Relaxed structures from a DFT study of NiI adsorbed on Al/Ni-terminated NiAl(110)

They can include metastable forms and reference structures, such as a clean host or a free molecule. Learned potentials proposed many of the starting structures, and made any amorphous part.

A slab (Al32INi33), relaxed in rev-vdW-DF2 with the first 32 atoms held:
66
Lattice="9.9787 0 0 -3.3262 9.408 0 0 0 22.5" pbc="T T F"
Ni 0 0 6
Al 2.495 0 6
Ni 4.989 0 6
Al 7.484 0 6
Al -0.832 2.352 6
Ni 1.663 2.352 6
Al 4.158 2.352 6
Ni 6.652 2.352 6
Ni -1.663 4.704 6
Al 0.832 4.704 6
Ni 3.326 4.704 6
Al 5.821 4.704 6
Al -2.495 7.056 6
Ni 0 7.056 6
Al 2.495 7.056 6
Ni 4.989 7.056 6
Al 0.832 1.176 8.037
Ni 3.326 1.176 8.037
Al 5.821 1.176 8.037
Ni 8.316 1.176 8.037
Ni 0 3.528 8.037
Al 2.495 3.528 8.037
Ni 4.989 3.528 8.037
Al 7.484 3.528 8.037
Al -0.832 5.88 8.037
Ni 1.663 5.88 8.037
Al 4.158 5.88 8.037
Ni 6.653 5.88 8.037
Ni -1.663 8.232 8.037
Al 0.832 8.232 8.037
Ni 3.326 8.232 8.037
Al 5.821 8.232 8.037
Ni -0.006 0.023 10.037
Al 2.495 0.009 10.033
Al 4.136 2.33 10.025
Ni 1.635 2.351 10.029
Ni 6.639 2.356 10.041
Ni 3.321 4.689 10.044
Al -2.471 7.089 10.012
Ni 0.028 7.066 10.013
Al 2.509 7.051 10.045
Ni 1.661 9.4 10.023
Al 7.485 0.005 10.06
Al 9.126 2.363 10.051
Al 0.818 4.7 10.054
Al 5.81 4.701 10.124
Ni 8.294 4.697 10.058
Ni 5.005 7.062 10.098
Ni 3.296 1.151 11.971
Ni 8.296 1.21 11.982
Ni 4.868 3.36 12.015
Ni -0.053 3.53 11.983
Ni 1.666 5.881 11.962
Ni 6.79 6.05 11.953
Ni 3.325 8.224 11.964
Ni -1.641 8.29 11.955
Al -0.789 5.905 12.141
Al 5.812 1.14 12.174
Al 0.81 1.194 12.18
Al 2.437 3.515 12.177
Al 7.399 3.562 12.222
Al 4.139 5.847 12.161
Al 0.836 8.229 12.173
Al 5.812 8.289 12.263
Ni 5.726 4.86 13.642
I 5.711 6.944 14.962

A slab (Al32INi33), relaxed in rev-vdW-DF2 with the first 32 atoms held:
66
Lattice="9.9787 0 0 -3.3262 9.408 0 0 0 22.5" pbc="T T F"
Ni 0 0 6
Al 2.495 0 6
Ni 4.989 0 6
Al 7.484 0 6
Al -0.832 2.352 6
Ni 1.663 2.352 6
Al 4.158 2.352 6
Ni 6.652 2.352 6
Ni -1.663 4.704 6
Al 0.832 4.704 6
Ni 3.326 4.704 6
Al 5.821 4.704 6
Al -2.495 7.056 6
Ni 0 7.056 6
Al 2.495 7.056 6
Ni 4.989 7.056 6
Al 0.832 1.176 8.037
Ni 3.326 1.176 8.037
Al 5.821 1.176 8.037
Ni 8.316 1.176 8.037
Ni 0 3.528 8.037
Al 2.495 3.528 8.037
Ni 4.989 3.528 8.037
Al 7.484 3.528 8.037
Al -0.832 5.88 8.037
Ni 1.663 5.88 8.037
Al 4.158 5.88 8.037
Ni 6.653 5.88 8.037
Ni -1.663 8.232 8.037
Al 0.832 8.232 8.037
Ni 3.326 8.232 8.037
Al 5.821 8.232 8.037
Ni 5.003 0.01 10.03
Al -0.824 2.337 10.045
Ni 1.674 2.347 10.026
Ni 6.662 2.345 10.028
Al 4.169 2.364 10.035
Ni 3.313 4.713 10.046
Al 5.813 4.69 10.035
Ni 8.31 4.688 10.03
Ni 4.998 7.047 10.026
Ni 0.007 7.051 10.033
Al 4.175 9.406 10.045
Al 0.835 4.695 10.062
Al -2.475 7.066 10.102
Al 2.504 7.056 10.062
Ni -3.304 9.392 10.063
Al -0.834 9.386 10.102
Ni 3.379 1.25 11.955
Ni 8.337 1.161 11.98
Ni -0.004 3.474 11.977
Ni 4.996 3.523 11.978
Ni 1.71 5.847 12.01
Ni 6.6 5.806 11.955
Ni 3.376 8.254 11.977
Al 0.854 1.185 12.142
Al -0.871 5.792 12.09
Al 5.82 8.207 12.142
Al 0.901 8.299 12.09
Al 5.855 1.189 12.182
Al 2.498 3.533 12.178
Al 7.483 3.491 12.182
Al 4.155 5.875 12.178
Ni -1.668 8.236 12.152
Ni 0.332 6.821 13.733
I -1.457 8.087 14.832

A slab (Al32INi33), relaxed in rev-vdW-DF2 with the first 32 atoms held:
66
Lattice="9.9787 0 0 -3.3262 9.408 0 0 0 22.5" pbc="T T F"
Ni 0 0 6
Al 2.495 0 6
Ni 4.989 0 6
Al 7.484 0 6
Al -0.832 2.352 6
Ni 1.663 2.352 6
Al 4.158 2.352 6
Ni 6.652 2.352 6
Ni -1.663 4.704 6
Al 0.832 4.704 6
Ni 3.326 4.704 6
Al 5.821 4.704 6
Al -2.495 7.056 6
Ni 0 7.056 6
Al 2.495 7.056 6
Ni 4.989 7.056 6
Al 0.832 1.176 8.037
Ni 3.326 1.176 8.037
Al 5.821 1.176 8.037
Ni 8.316 1.176 8.037
Ni 0 3.528 8.037
Al 2.495 3.528 8.037
Ni 4.989 3.528 8.037
Al 7.484 3.528 8.037
Al -0.832 5.88 8.037
Ni 1.663 5.88 8.037
Al 4.158 5.88 8.037
Ni 6.653 5.88 8.037
Ni -1.663 8.232 8.037
Al 0.832 8.232 8.037
Ni 3.326 8.232 8.037
Al 5.821 8.232 8.037
Al -0.815 2.35 10.046
Ni 6.666 2.361 10.03
Ni -1.654 4.697 10.029
Al 0.839 4.689 10.046
Ni 3.337 4.699 10.026
Al 5.832 4.715 10.036
Ni -0.004 7.041 10.03
Al 7.477 7.042 10.035
Ni 4.978 7.064 10.044
Ni -3.318 9.399 10.026
Ni 1.67 9.403 10.034
Al 2.515 0.01 10.101
Al 7.493 0 10.062
Ni 1.685 2.337 10.062
Al 4.155 2.33 10.101
Al 2.498 7.047 10.061
Ni 8.365 1.196 11.979
Ni 0.022 3.513 11.981
Ni 5.041 3.6 11.955
Ni 1.661 5.827 11.978
Ni 6.66 5.875 11.978
Ni -1.714 8.159 11.955
Ni 3.377 8.196 12.007
Al 0.83 1.151 12.142
Ni 3.319 1.181 12.149
Al 5.889 1.24 12.092
Al 2.517 3.538 12.142
Al 0.793 8.146 12.092
Al 7.518 3.541 12.182
Al -0.832 5.844 12.183
Al 4.163 5.883 12.178
Al 5.819 8.226 12.179
Ni 2.011 9.163 13.733
I 3.548 1.019 14.828

A slab (Al32INi33), relaxed in rev-vdW-DF2 with the first 32 atoms held:
66
Lattice="9.9787 0 0 -3.3262 9.408 0 0 0 22.5" pbc="T T F"
Ni 0 0 6
Al 2.495 0 6
Ni 4.989 0 6
Al 7.484 0 6
Al -0.832 2.352 6
Ni 1.663 2.352 6
Al 4.158 2.352 6
Ni 6.652 2.352 6
Ni -1.663 4.704 6
Al 0.832 4.704 6
Ni 3.326 4.704 6
Al 5.821 4.704 6
Al -2.495 7.056 6
Ni 0 7.056 6
Al 2.495 7.056 6
Ni 4.989 7.056 6
Al 0.832 1.176 8.037
Ni 3.326 1.176 8.037
Al 5.821 1.176 8.037
Ni 8.316 1.176 8.037
Ni 0 3.528 8.037
Al 2.495 3.528 8.037
Ni 4.989 3.528 8.037
Al 7.484 3.528 8.037
Al -0.832 5.88 8.037
Ni 1.663 5.88 8.037
Al 4.158 5.88 8.037
Ni 6.653 5.88 8.037
Ni -1.663 8.232 8.037
Al 0.832 8.232 8.037
Ni 3.326 8.232 8.037
Al 5.821 8.232 8.037
Ni 4.976 -0.001 10.018
Al 4.161 2.354 10.049
Ni 6.663 2.354 10.048
Al 0.849 4.728 10.019
Ni 3.349 4.707 10.016
Al 5.837 4.693 10.049
Ni 8.317 4.694 10.047
Ni 4.994 7.034 10.016
Ni -0.004 7.068 10.018
Al 2.494 7.056 10.037
Al 7.483 7.053 10.049
Al 4.142 9.383 10.019
Ni -0.002 0.015 10.081
Al 2.486 0.006 10.053
Ni 1.649 2.35 10.08
Al -0.832 2.352 10.148
Ni 8.188 0.98 11.999
Ni 3.318 1.186 11.964
Ni 5.018 3.522 11.971
Ni 0.143 3.714 11.999
Ni 1.689 5.915 11.968
Ni 6.667 5.855 11.971
Ni -1.676 8.237 11.965
Ni 3.302 8.196 11.968
Al 5.784 1.159 12.168
Al 7.52 3.503 12.213
Al 2.555 3.557 12.16
Al -0.827 5.92 12.169
Al 4.174 5.869 12.166
Al 0.82 8.24 12.161
Al 5.814 8.165 12.16
Al 0.822 1.184 12.266
Ni -0.822 2.345 13.622
I 0.718 1.24 15.173

A slab (Al32INi33), relaxed in rev-vdW-DF2 with the first 32 atoms held:
66
Lattice="9.9787 0 0 -3.3262 9.408 0 0 0 22.5" pbc="T T F"
Ni 0 0 6
Al 2.495 0 6
Ni 4.989 0 6
Al 7.484 0 6
Al -0.832 2.352 6
Ni 1.663 2.352 6
Al 4.158 2.352 6
Ni 6.652 2.352 6
Ni -1.663 4.704 6
Al 0.832 4.704 6
Ni 3.326 4.704 6
Al 5.821 4.704 6
Al -2.495 7.056 6
Ni 0 7.056 6
Al 2.495 7.056 6
Ni 4.989 7.056 6
Al 0.832 1.176 8.037
Ni 3.326 1.176 8.037
Al 5.821 1.176 8.037
Ni 8.316 1.176 8.037
Ni 0 3.528 8.037
Al 2.495 3.528 8.037
Ni 4.989 3.528 8.037
Al 7.484 3.528 8.037
Al -0.832 5.88 8.037
Ni 1.663 5.88 8.037
Al 4.158 5.88 8.037
Ni 6.653 5.88 8.037
Ni -1.663 8.232 8.037
Al 0.832 8.232 8.037
Ni 3.326 8.232 8.037
Al 5.821 8.232 8.037
Al 2.511 0.024 10.019
Ni 5.002 0.001 10.018
Ni 6.656 2.34 10.018
Al -0.831 2.356 10.049
Ni 1.659 2.374 10.016
Al 4.158 2.352 10.037
Ni -1.665 4.715 10.047
Al 0.815 4.715 10.049
Ni 3.304 4.701 10.016
Al 5.803 4.681 10.019
Ni -0.011 7.053 10.048
Al 2.491 7.054 10.049
Al -2.495 7.056 10.148
Ni 5.004 7.059 10.08
Al 4.166 9.402 10.053
Ni 6.655 9.394 10.08
Ni 3.35 1.212 11.968
Ni 8.328 1.172 11.964
Ni 4.964 3.494 11.969
Ni -0.015 3.552 11.971
Ni 6.51 5.694 12
Ni 1.634 5.886 11.971
Ni 3.334 8.222 11.965
Ni -1.536 8.428 12
Al 0.838 1.242 12.16
Al 5.832 1.168 12.161
Al 2.479 3.539 12.166
Al 7.48 3.488 12.169
Al -0.868 5.905 12.213
Al 4.097 5.851 12.16
Al 0.868 8.249 12.168
Al 5.83 8.226 12.264
Ni 7.47 7.065 13.622
I 5.929 8.161 15.176
